Relaxed structures: Im-3m W(100) on I4/mmm Sr4P2O(001)

5 cells of W(100) on 2 of Sr4P2O(001), with [012] along [1-10]; the film is strained by −4.0% and −4.0% in the plane and +3.2% along its normal. The learned potential PET-MAD placed the film on the substrate, for up to three pairs of terminations. DFT then relaxed up to 6 Å on each side of the interface, with the rest of the substrate held and the rest of the film rigid, and the same atoms of each slab alone.

The interface (O6P12Sr24W40), relaxed in r2SCAN+rVV10:
82
Lattice="4.796 4.796 0 -4.796 4.796 0 0 0 48" pbc="T T F"
Sr 0.003 0.01 6.602
Sr 0.003 4.806 6.602
P 2.391 2.393 7.168
P 2.391 7.189 7.168
O -0.001 4.795 9.195
O 4.795 4.795 9.195
Sr -0.003 2.398 9.315
Sr -2.399 4.796 9.312
Sr 2.397 4.796 9.312
Sr -0.003 7.194 9.315
P -2.398 2.398 11.522
P 2.398 2.398 11.522
Sr 0 0 12.159
Sr 0 4.796 12.159
Sr -2.398 2.398 14.55
Sr 2.398 2.398 14.55
P 0 0 15.187
P 0 4.796 15.187
O -2.398 2.398 17.341
Sr 0 2.398 17.341
O 2.398 2.398 17.341
Sr -2.398 4.796 17.341
Sr 2.398 4.796 17.341
Sr 0 7.194 17.341
P 0 0 19.496
P 0 4.796 19.496
Sr -2.398 2.398 20.132
Sr 2.398 2.398 20.132
Sr 0 0 22.524
Sr 0 4.796 22.524
P -2.398 2.398 23.16
P 2.398 2.398 23.16
O -0.003 0.003 25.193
O -0.003 4.799 25.174
Sr 0.333 2.411 25.315
Sr -2.392 4.463 25.315
Sr 2.385 5.134 25.322
Sr -0.339 7.188 25.322
Sr -0.003 0.011 27.748
P 2.39 2.405 27.703
P 2.385 7.201 27.703
Sr -0.011 4.801 27.896
W 1.066 2.647 30.062
W -2.172 3.73 30.063
W 2.15 5.882 30.056
W -1.087 6.968 30.058
W 4.777 4.807 30.332
W -0.013 4.804 31.517
W -0.974 1.964 31.755
W 2.829 3.844 31.756
W -2.856 5.766 31.754
W 0.948 7.648 31.754
W 0.938 2.906 33.358
W -1.913 3.854 33.358
W 4.782 4.805 33.383
W 1.885 5.757 33.356
W -0.965 6.704 33.356
W -0.976 1.933 34.993
W 2.859 3.844 34.993
W -0.014 4.806 35.006
W -2.887 5.768 34.993
W 0.948 7.678 34.993
W 0.945 2.887 36.632
W -1.932 3.846 36.632
W 4.782 4.806 36.632
W 1.905 5.765 36.632
W -0.973 6.724 36.632
W -0.973 1.928 38.245
W 2.864 3.847 38.245
W -0.014 4.806 38.245
W -2.891 5.765 38.245
W 0.945 7.684 38.245
W -0.011 0.011 39.909
W 0.948 2.889 39.909
W -1.93 3.848 39.909
W 1.907 5.766 39.909
W -0.971 6.726 39.909
W -0.965 1.929 41.424
W 2.872 3.848 41.424
W -0.005 4.807 41.424
W -2.883 5.766 41.424
W 0.954 7.685 41.424

The strained slab of Im-3m W(100) alone (W40), relaxed in r2SCAN+rVV10:
40
Lattice="4.796 4.796 0 -4.796 4.796 0 0 0 25.6" pbc="T T F"
W -1.942 3.856 7.077
W 0.664 2.919 7.27
W -4.55 4.787 7.27
W 1.923 6.045 7.269
W -1.003 6.46 7.269
W 2.854 3.855 8.685
W -0.985 1.922 8.861
W -0.008 4.81 8.861
W -2.898 5.788 8.859
W 0.922 7.694 8.861
W 0.948 2.904 10.489
W -1.942 3.855 10.477
W 4.761 4.805 10.489
W 1.904 5.761 10.489
W -0.991 6.744 10.488
W -0.979 1.933 12.115
W 2.854 3.854 12.11
W -0.019 4.818 12.115
W -2.905 5.777 12.115
W 0.932 7.688 12.115
W 0.936 2.896 13.75
W -1.941 3.855 13.75
W 4.773 4.814 13.75
W 1.895 5.773 13.75
W -0.982 6.732 13.75
W -0.982 1.937 15.363
W 2.854 3.855 15.363
W -0.023 4.814 15.363
W -2.901 5.773 15.363
W 0.936 7.692 15.363
W 0.938 2.897 17.028
W -1.939 3.856 17.028
W 4.775 4.815 17.028
W 1.898 5.774 17.028
W -0.98 6.734 17.028
W -0.974 1.938 18.542
W 2.863 3.856 18.542
W -0.015 4.815 18.542
W -2.892 5.774 18.542
W 0.945 7.693 18.542
